Relaxed crystal structures

AgCSO3F3 (R-3), relaxed in r2SCAN+D4:
{"group": "R-3", "cell": {"a": 5.197, "c": 32.649}, "sites": [["Ag", "6c", 0, 0, 0.1654], ["C", "6c", 0, 0, 0.384], ["S", "6c", 0, 0, 0.4407], ["O", "18f", 0.0069, 0.2755, 0.4518], ["F", "18f", 0.0256, 0.2528, 0.6295]]}

AgLaOS (P4/nmm), relaxed in r2SCAN+D4:
{"group": "P4/nmm", "origin": 2, "cell": {"a": 4.055, "c": 9.04}, "sites": [["La", "2c", 0.25, 0.25, 0.1362], ["Ag", "2b", 0.75, 0.25, 0.5], ["S", "2c", 0.25, 0.25, 0.6924], ["O", "2a", 0.75, 0.25, 0]]}

AgYOS (P4/nmm), relaxed in r2SCAN+D4:
{"group": "P4/nmm", "origin": 2, "cell": {"a": 3.879, "c": 8.998}, "sites": [["Y", "2c", 0.25, 0.25, 0.123], ["Ag", "2b", 0.75, 0.25, 0.5], ["S", "2c", 0.25, 0.25, 0.7061], ["O", "2a", 0.75, 0.25, 0]]}

Ag3SO4 (Fm-3m), relaxed in r2SCAN+D4:
{"group": "Fm-3m", "cell": {"a": 9.542}, "sites": [["Ag", "24e", 0.2054, 0, 0], ["S", "8c", 0.25, 0.25, 0.25], ["O", "32f", 0.3401, 0.3401, 0.3401]]}

Ag4SO4 (I-4), relaxed in r2SCAN+D4:
{"group": "I-4", "cell": {"a": 8.143, "c": 4.127}, "sites": [["Ag", "8g", 0.166, 0.0089, 0.2458], ["S", "2c", 0, 0.5, 0.25], ["O", "8g", 0.1019, 0.3881, 0.4508]]}

Ag4SO4 (F-43m), relaxed in r2SCAN+D4:
{"group": "F-43m", "cell": {"a": 8.585}, "sites": [["Ag", "16e", 0.1111, 0.1111, 0.1111], ["S", "4b", 0.5, 0.5, 0.5], ["O", "16e", 0.3999, 0.3999, 0.3999]]}

AgSO4 (P-1), relaxed in r2SCAN+D4:
{"group": "P-1", "cell": {"a": 4.82, "b": 5.087, "c": 9.036, "alpha": 76.89, "beta": 63.02, "gamma": 61.75}, "sites": [["Ag", "2i", 0.3219, 0.8892, 0.9023], ["S", "2i", 0.1466, 0.7032, 0.2721], ["O", "2i", 0.4182, 0.7712, 0.1128], ["O", "2i", 0.8031, 0.9624, 0.2976], ["O", "2i", 0.2372, 0.6756, 0.4065], ["O", "2i", 0.1444, 0.4363, 0.2337]]}

LiAg2SO4 (I4/mmm), relaxed in r2SCAN+D4:
{"group": "I4/mmm", "cell": {"a": 6.511, "c": 9.736}, "sites": [["Ag", "8h", 0.2, 0.2, 0], ["Li", "4e", 0, 0, 0.2809], ["S", "4d", 0, 0.5, 0.25], ["O", "16n", 0, 0.3127, 0.3372]]}

Ag2CuSO4 (I4/mmm), relaxed in r2SCAN+D4:
{"group": "I4/mmm", "cell": {"a": 6.571, "c": 9.38}, "sites": [["Ag", "8h", 0.2025, 0.2025, 0], ["Cu", "4e", 0, 0, 0.2044], ["S", "4d", 0, 0.5, 0.25], ["O", "16n", 0, 0.3126, 0.3392]]}

Ag2SO4 (Fddd), relaxed in LDA:
{"group": "Fddd", "origin": 2, "cell": {"a": 5.322, "b": 12.107, "c": 11.129}, "sites": [["Ag", "16g", 0.125, 0.125, 0.4224], ["S", "8a", 0.125, 0.125, 0.125], ["O", "32h", -0.033, 0.0539, 0.2034]]}

Ag3SO4 (Fm-3m), relaxed in LDA:
{"group": "Fm-3m", "cell": {"a": 9.35}, "sites": [["Ag", "24e", 0.2058, 0, 0], ["S", "8c", 0.25, 0.25, 0.25], ["O", "32f", 0.342, 0.342, 0.342]]}

Ag3SO4 (P-3), relaxed in r2SCAN+D4:
{"group": "P-3", "cell": {"a": 7.07, "c": 5.155}, "sites": [["Ag", "6g", 0.1406, 0.2699, 0.7923], ["S", "2d", "1/3", "2/3", 0.2972], ["O", "2d", "1/3", "2/3", 1.0081], ["O", "6g", 0.2807, 0.4485, 0.3947]]}
